Relaxed crystal structures

Ca2Nb2O7 (P21/c), relaxed in r2SCAN:
{"group": "P2_1/c", "cell": {"a": 7.357, "b": 9.273, "c": 10.545, "beta": 102.37}, "sites": [["Ca", "4e", 0.1446, 0.123, 0.4636], ["Ca", "4e", 0.3111, 0.1069, 0.1833], ["Nb", "4e", 0.1976, 0.02, 0.8138], ["Nb", "4e", 0.3659, 0.7403, 0.0262], ["O", "4e", 0.0288, 0.0649, 0.2444], ["O", "4e", 0.1587, 0.6249, 1.0071], ["O", "4e", 0.19, 0.1282, 0.9577], ["O", "4e", 0.2446, 0.1412, 0.6879], ["O", "4e", 0.353, 0.6297, 0.6484], ["O", "4e", 0.3782, 0.6358, 0.3731], ["O", "4e", 0.43, 0.1289, 0.4063]]}

Ca2V2O7 (P21/c), relaxed in r2SCAN:
{"group": "P2_1/c", "cell": {"a": 7.115, "b": 8.976, "c": 10.255, "beta": 104.34}, "sites": [["Ca", "4e", 0.1562, 0.1182, 0.4674], ["Ca", "4e", 0.338, 0.1084, 0.1891], ["V", "4e", 0.1809, 0.0192, 0.8241], ["V", "4e", 0.3444, 0.7508, 0.0279], ["O", "4e", 0.0349, 0.0641, 0.2401], ["O", "4e", 0.1485, 0.6373, 0.9921], ["O", "4e", 0.1746, 0.1248, 0.9591], ["O", "4e", 0.2465, 0.1241, 0.7057], ["O", "4e", 0.3315, 0.6418, 0.6552], ["O", "4e", 0.3617, 0.6256, 0.3867], ["O", "4e", 0.4548, 0.1427, 0.4205]]}

Mg2Nb2O7 (P21/c), relaxed in r2SCAN:
{"group": "P2_1/c", "cell": {"a": 6.757, "b": 8.565, "c": 9.807, "beta": 100.33}, "sites": [["Mg", "4e", 0.1357, 0.1201, 0.454], ["Mg", "4e", 0.2928, 0.104, 0.1732], ["Nb", "4e", 0.2223, 0.0227, 0.8019], ["Nb", "4e", 0.3955, 0.7219, 0.0234], ["O", "4e", 0.0287, 0.0638, 0.243], ["O", "4e", 0.1555, 0.6194, 1.0218], ["O", "4e", 0.209, 0.1409, 0.9563], ["O", "4e", 0.2462, 0.1588, 0.662], ["O", "4e", 0.3984, 0.6102, 0.6341], ["O", "4e", 0.3948, 0.6624, 0.35], ["O", "4e", 0.4036, 0.0912, 0.3874]]}

Mg2Ta2O7 (P21/c), relaxed in r2SCAN:
{"group": "P2_1/c", "cell": {"a": 6.819, "b": 8.236, "c": 9.867, "beta": 100.93}, "sites": [["Mg", "4e", 0.1273, 0.1203, 0.4508], ["Mg", "4e", 0.2854, 0.0935, 0.1718], ["Ta", "4e", 0.2316, 0.022, 0.8044], ["Ta", "4e", 0.4053, 0.7034, 0.0124], ["O", "4e", 0.0221, 0.0639, 0.2418], ["O", "4e", 0.157, 0.6241, 1.0215], ["O", "4e", 0.2078, 0.1428, 0.9578], ["O", "4e", 0.2486, 0.1598, 0.6611], ["O", "4e", 0.4212, 0.6155, 0.6217], ["O", "4e", 0.3946, 0.6745, 0.342], ["O", "4e", 0.3961, 0.0645, 0.3875]]}

Ca2Ta2O7 (P21/c), relaxed in r2SCAN:
{"group": "P2_1/c", "cell": {"a": 7.45, "b": 8.217, "c": 10.822, "beta": 104.73}, "sites": [["Ca", "4e", 0.1083, 0.1212, 0.4447], ["Ca", "4e", 0.2788, 0.0762, 0.1732], ["Ta", "4e", 0.2433, 0.0177, 0.8138], ["Ta", "4e", 0.416, 0.6933, 0.0084], ["O", "4e", -0.0083, 0.0731, 0.2319], ["O", "4e", 0.1837, 0.645, 0.0216], ["O", "4e", 0.2139, 0.1293, 0.9566], ["O", "4e", 0.2306, 0.1461, 0.6719], ["O", "4e", 0.4664, 0.6315, 0.6199], ["O", "4e", 0.3961, 0.6821, 0.352], ["O", "4e", 0.3928, 0.0468, 0.3967]]}

Ca2Nb2O7 (P21/c), relaxed in r2SCAN:
{"group": "P2_1/c", "cell": {"a": 7.436, "b": 8.34, "c": 10.794, "beta": 104.18}, "sites": [["Ca", "4e", 0.1138, 0.1235, 0.4477], ["Ca", "4e", 0.2873, 0.0821, 0.1759], ["Nb", "4e", 0.2366, 0.0145, 0.8129], ["Nb", "4e", 0.4139, 0.6986, 0.0126], ["O", "4e", -0.0036, 0.074, 0.2334], ["O", "4e", 0.1815, 0.6402, 0.0208], ["O", "4e", 0.2145, 0.1264, 0.9564], ["O", "4e", 0.2326, 0.144, 0.6746], ["O", "4e", 0.4564, 0.6311, 0.6218], ["O", "4e", 0.3966, 0.6788, 0.354], ["O", "4e", 0.3949, 0.0573, 0.3973]]}
